Relaxed structures: P42/mnm IrO2(100) on Fd-3m La2Zr2O7(110)

6 cells of IrO2(100) on 1 of La2Zr2O7(110), with [01-2] along [1-10]; the film is strained by −1.5% and −1.5% in the plane and +2.0% along its normal. The learned potential PET-MAD placed the film on the substrate, for up to three pairs of terminations. DFT then relaxed up to 6 Å on each side of the interface, with the rest of the substrate held and the rest of the film rigid, and the same atoms of each slab alone.

The interface (36 Ir, 20 La, 142 O and 20 Zr atoms), relaxed in r2SCAN+rVV10:
218
Lattice="7.6252 0 0 0 10.7837 0 0 0 48" pbc="T T F"
O 1.7 8.136 6.989
O 5.925 8.134 6.994
La 3.809 9.623 7.217
Zr 0 9.255 7.314
O 1.493 0.008 7.541
O 6.132 0.007 7.54
O 3.814 0.68 8.862
La 1.927 6.744 8.994
La 5.697 6.744 8.989
O 3.81 8.34 9.028
O 0 2.134 9.083
O 3.813 5.228 9.072
O 0 5.549 9.141
O 0.003 8.571 9.147
Zr 1.81 1.202 9.157
Zr 5.815 1.199 9.157
O 2.254 2.711 10.534
O 5.368 2.712 10.53
O 1.597 10.747 10.68
O 6.027 10.748 10.681
Zr 3.811 4.118 10.84
La 7.624 4.053 10.835
La 3.812 9.314 11.07
Zr 0 9.361 11.06
O 2.242 5.39 11.344
O 5.381 5.387 11.349
O 1.597 8.108 11.322
O 6.028 8.105 11.317
O 3.813 0 12.879
La 1.906 1.348 12.879
La 5.719 1.348 12.879
O 0 2.696 12.879
O 3.813 3.158 12.879
O 0 5.854 12.879
Zr 1.906 6.74 12.879
Zr 5.719 6.74 12.879
O 3.813 7.626 12.879
O 0 10.322 12.879
O 2.233 5.392 14.459
O 5.392 5.392 14.459
O 1.579 8.088 14.459
O 6.046 8.088 14.459
La 0 4.044 14.786
Zr 3.813 4.044 14.786
Zr 0 9.436 14.786
La 3.813 9.436 14.786
O 1.579 0 15.112
O 6.046 0 15.112
O 2.233 2.696 15.112
O 5.392 2.696 15.112
O 3.813 0.462 16.692
Zr 1.906 1.348 16.692
Zr 5.719 1.348 16.692
O 0 2.234 16.692
O 3.813 4.93 16.692
O 0 5.392 16.692
La 1.906 6.74 16.692
La 5.719 6.74 16.692
O 3.813 8.088 16.692
O 0 8.55 16.692
O 1.579 0 18.272
O 6.046 0 18.272
O 2.233 2.696 18.272
O 5.392 2.696 18.272
La 0 4.044 18.598
Zr 3.813 4.044 18.598
Zr 0 9.436 18.598
La 3.813 9.436 18.598
O 2.233 5.392 18.925
O 5.392 5.392 18.925
O 1.579 8.088 18.925
O 6.046 8.088 18.925
O 3.813 0 20.505
La 1.906 1.348 20.505
La 5.719 1.348 20.505
O 0 2.696 20.505
O 3.813 3.158 20.505
O 0 5.854 20.505
Zr 1.906 6.74 20.505
Zr 5.719 6.74 20.505
O 3.813 7.626 20.505
O 0 10.322 20.505
O 1.558 8.218 21.912
O 2.286 5.449 22.084
O 5.398 5.44 22.117
O 6.021 8.127 22.071
La 3.742 9.233 22.336
Zr 7.624 9.397 22.372
La 0.026 4.121 22.461
Zr 3.816 4.126 22.499
O 1.651 0.061 22.621
O 5.974 0.021 22.701
O 2.171 2.792 22.713
O 5.425 2.745 22.755
Zr 1.821 1.361 24.138
Zr 5.77 1.313 24.197
O 0.03 8.356 24.239
O 0.068 5.47 24.288
O 7.605 2.168 24.419
O 3.84 5.093 24.372
La 5.762 6.666 24.367
O 3.737 8.18 24.48
O 3.78 1.153 24.706
La 2.006 6.437 24.874
O 1.51 10.507 25.258
O 5.976 10.481 25.505
Zr 0.011 9.385 25.969
La 3.674 9.845 26.174
O 6.875 7.54 26.734
O 1.774 8.792 27.133
O 2.227 5.949 27.434
O 4.75 2.425 27.606
O 7.28 4.216 27.564
O 2.154 0.782 27.737
O 4.523 8.046 27.694
O 7.071 9.966 27.932
Ir 1.298 4.578 28.531
Ir 3.793 6.408 28.541
Ir 6.344 8.186 28.508
Ir 6.423 2.809 28.563
Ir 1.325 9.984 28.621
Ir 3.87 1.092 28.654
O 5.612 6.54 29.317
O 0.565 2.976 29.447
O 3.093 4.731 29.366
O 0.502 8.358 29.411
O 3.127 10.157 29.418
O 5.654 1.208 29.463
O 5.629 3.83 30.018
O 0.545 5.647 29.966
O 3.08 7.454 29.996
O 0.554 0.29 30.072
O 5.636 9.226 30.057
O 3.078 2.017 30.154
Ir 6.366 5.497 30.804
Ir 1.281 7.285 30.826
Ir 6.375 0.102 30.871
Ir 1.271 1.912 30.9
Ir 3.821 3.71 30.853
Ir 3.844 9.085 30.853
O 7.113 1.728 31.728
O 2.041 3.546 31.718
O 4.58 5.348 31.667
O 7.125 7.111 31.683
O 2.041 8.905 31.695
O 4.591 10.7 31.716
O 2.036 0.824 32.327
O 4.576 2.639 32.315
O 7.118 4.434 32.287
O 2.045 6.217 32.285
O 4.585 8.008 32.305
O 7.13 9.803 32.309
Ir 1.279 4.606 33.147
Ir 3.826 6.39 33.142
Ir 6.368 8.183 33.146
Ir 3.824 1.002 33.151
Ir 6.359 2.808 33.151
Ir 1.284 9.981 33.151
O 5.611 1.17 33.983
O 0.528 2.967 33.983
O 3.07 4.765 33.983
O 5.611 6.562 33.983
O 0.528 8.359 33.983
O 3.07 10.157 33.983
O 0.527 0.274 34.601
O 3.069 2.072 34.601
O 5.611 3.869 34.601
O 0.527 5.666 34.601
O 3.069 7.464 34.601
O 5.611 9.261 34.601
Ir 6.364 0.111 35.434
Ir 1.28 1.908 35.434
Ir 3.822 3.706 35.434
Ir 6.364 5.503 35.434
Ir 1.28 7.3 35.434
Ir 3.822 9.098 35.434
O 7.116 1.738 36.281
O 2.033 3.536 36.281
O 4.575 5.333 36.281
O 7.116 7.13 36.281
O 2.033 8.928 36.281
O 4.575 10.725 36.281
O 2.035 0.842 36.886
O 4.576 2.639 36.886
O 7.118 4.436 36.886
O 2.035 6.233 36.886
O 4.576 8.031 36.886
O 7.118 9.828 36.886
Ir 3.825 1.004 37.735
Ir 6.367 2.801 37.735
Ir 1.284 4.599 37.735
Ir 3.825 6.396 37.735
Ir 6.367 8.193 37.735
Ir 1.284 9.991 37.735
O 5.63 1.146 38.555
O 0.547 2.944 38.555
O 3.088 4.741 38.555
O 5.63 6.538 38.555
O 0.547 8.335 38.555
O 3.088 10.133 38.555
O 0.532 0.267 39.181
O 3.074 2.064 39.181
O 5.616 3.861 39.181
O 0.532 5.659 39.181
O 3.074 7.456 39.181
O 5.616 9.253 39.181
Ir 6.345 0.137 40.024
Ir 1.261 1.935 40.024
Ir 3.803 3.732 40.024
Ir 6.345 5.529 40.024
Ir 1.261 7.327 40.024
Ir 3.803 9.124 40.024
O 7.303 1.478 41.037
O 2.22 3.276 41.037
O 4.762 5.073 41.037
O 7.303 6.87 41.037
O 2.22 8.668 41.037
O 4.762 10.465 41.037

The strained slab of P42/mnm IrO2(100) alone (36 Ir and 72 O atoms), relaxed in r2SCAN+rVV10:
108
Lattice="7.6252 0 0 0 10.7837 0 0 0 26.88" pbc="T T F"
O 2.079 0.538 6.802
O 4.621 2.335 6.802
O 7.163 4.133 6.802
O 2.079 5.93 6.802
O 4.621 7.727 6.802
O 7.163 9.524 6.802
Ir 3.76 0.858 7.71
Ir 6.301 2.655 7.71
Ir 1.218 4.452 7.71
Ir 3.759 6.25 7.71
Ir 6.301 8.047 7.71
Ir 1.218 9.844 7.71
O 5.595 0.961 8.515
O 0.511 2.758 8.515
O 3.053 4.556 8.515
O 5.594 6.352 8.515
O 0.511 8.15 8.515
O 3.052 9.947 8.515
O 0.531 0.039 9.242
O 3.073 1.836 9.242
O 5.615 3.634 9.241
O 0.531 5.431 9.242
O 3.073 7.228 9.241
O 5.615 9.025 9.241
Ir 1.236 1.737 9.997
Ir 3.778 3.534 9.997
Ir 6.32 5.331 9.997
Ir 1.236 7.129 9.997
Ir 3.778 8.926 9.997
Ir 6.319 10.723 9.997
O 7.067 1.574 10.84
O 1.984 3.372 10.84
O 4.526 5.169 10.84
O 7.067 6.966 10.84
O 1.984 8.764 10.84
O 4.525 10.561 10.84
O 1.988 0.671 11.465
O 4.53 2.468 11.466
O 7.072 4.265 11.466
O 1.988 6.062 11.465
O 4.53 7.86 11.466
O 7.072 9.657 11.465
Ir 3.777 0.838 12.299
Ir 6.319 2.635 12.299
Ir 1.236 4.432 12.299
Ir 3.777 6.23 12.299
Ir 6.319 8.027 12.299
Ir 1.236 9.824 12.299
O 5.567 1.004 13.132
O 0.483 2.801 13.132
O 3.025 4.599 13.132
O 5.567 6.396 13.132
O 0.483 8.193 13.132
O 3.025 9.991 13.132
O 0.483 0.108 13.751
O 3.025 1.906 13.751
O 5.567 3.703 13.751
O 0.483 5.5 13.751
O 3.025 7.298 13.751
O 5.567 9.095 13.751
Ir 1.236 1.742 14.584
Ir 3.778 3.54 14.584
Ir 6.32 5.337 14.584
Ir 1.236 7.134 14.584
Ir 3.778 8.931 14.584
Ir 6.32 10.729 14.584
O 7.072 1.572 15.431
O 1.989 3.37 15.431
O 4.53 5.167 15.431
O 7.072 6.964 15.431
O 1.989 8.761 15.431
O 4.53 10.559 15.431
O 1.99 0.675 16.036
O 4.532 2.473 16.036
O 7.074 4.27 16.036
O 1.99 6.067 16.036
O 4.532 7.865 16.036
O 7.074 9.662 16.036
Ir 3.781 0.838 16.884
Ir 6.323 2.635 16.884
Ir 1.239 4.433 16.884
Ir 3.781 6.23 16.884
Ir 6.323 8.027 16.884
Ir 1.239 9.825 16.884
O 5.586 0.98 17.704
O 0.502 2.778 17.704
O 3.044 4.575 17.704
O 5.586 6.372 17.704
O 0.502 8.17 17.704
O 3.044 9.967 17.704
O 0.488 0.101 18.33
O 3.03 1.898 18.33
O 5.572 3.696 18.33
O 0.488 5.493 18.33
O 3.03 7.29 18.33
O 5.572 9.087 18.33
Ir 1.217 1.769 19.174
Ir 3.759 3.566 19.174
Ir 6.301 5.363 19.174
Ir 1.217 7.161 19.174
Ir 3.759 8.958 19.174
Ir 6.301 10.755 19.174
O 7.259 1.312 20.186
O 2.175 3.11 20.186
O 4.717 4.907 20.186
O 7.259 6.704 20.186
O 2.175 8.502 20.186
O 4.717 10.299 20.186
